Relaxed crystal structures

SrMn2Bi2 (I4/mmm), relaxed in r2SCAN+rVV10:
{"group": "I4/mmm", "cell": {"a": 4.378, "c": 14.494}, "sites": [["Sr", "2a", 0, 0, 0], ["Mn", "4d", 0, 0.5, 0.25], ["Bi", "4e", 0, 0, 0.3725]]}

RaMn2Bi2 (I4/mmm), relaxed in r2SCAN+rVV10:
{"group": "I4/mmm", "cell": {"a": 4.533, "c": 14.807}, "sites": [["Ra", "2a", 0, 0, 0], ["Mn", "4d", 0, 0.5, 0.25], ["Bi", "4e", 0, 0, 0.3646]]}

BaCr2Bi2 (I4/mmm), relaxed in r2SCAN+rVV10:
{"group": "I4/mmm", "cell": {"a": 4.591, "c": 13.511}, "sites": [["Ba", "2a", 0, 0, 0], ["Cr", "4d", 0, 0.5, 0.25], ["Bi", "4e", 0, 0, 0.3713]]}

MgMn2Bi2 (P42/nnm), relaxed in r2SCAN+rVV10:
{"group": "P4_2/nnm", "origin": 1, "cell": {"a": 6.741, "c": 6.195}, "sites": [["Mg", "2a", 0, 0, 0], ["Mn", "4c", 0, 0.5, 0], ["Bi", "4e", 0.25, 0.25, 0.25]]}

Mg3Bi2 (Pn-3m), no spin, relaxed in r2SCAN+rVV10:
{"group": "Pn-3m", "origin": 2, "cell": {"a": 6.739}, "sites": [["Mg", "6d", 0.25, 0.75, 0.75], ["Bi", "4b", 0, 0, 0]]}

BaMn2Bi2 (Pnma), relaxed in r2SCAN+rVV10:
{"group": "Pnma", "cell": {"a": 11.02, "b": 4.613, "c": 11.901}, "sites": [["Ba", "4c", 0.2519, 0.25, 0.3198], ["Mn", "4c", 0.0398, 0.25, 0.5919], ["Mn", "4c", 0.0736, 0.25, 0.0438], ["Bi", "4c", 0.4774, 0.25, 0.6748], ["Bi", "4c", 0.3295, 0.25, 0.0365]]}

BaTc2Bi2 (I4/mmm), relaxed in r2SCAN+rVV10:
{"group": "I4/mmm", "cell": {"a": 4.183, "c": 15.18}, "sites": [["Ba", "2a", 0, 0, 0], ["Tc", "4d", 0, 0.5, 0.25], ["Bi", "4e", 0, 0, 0.3676]]}
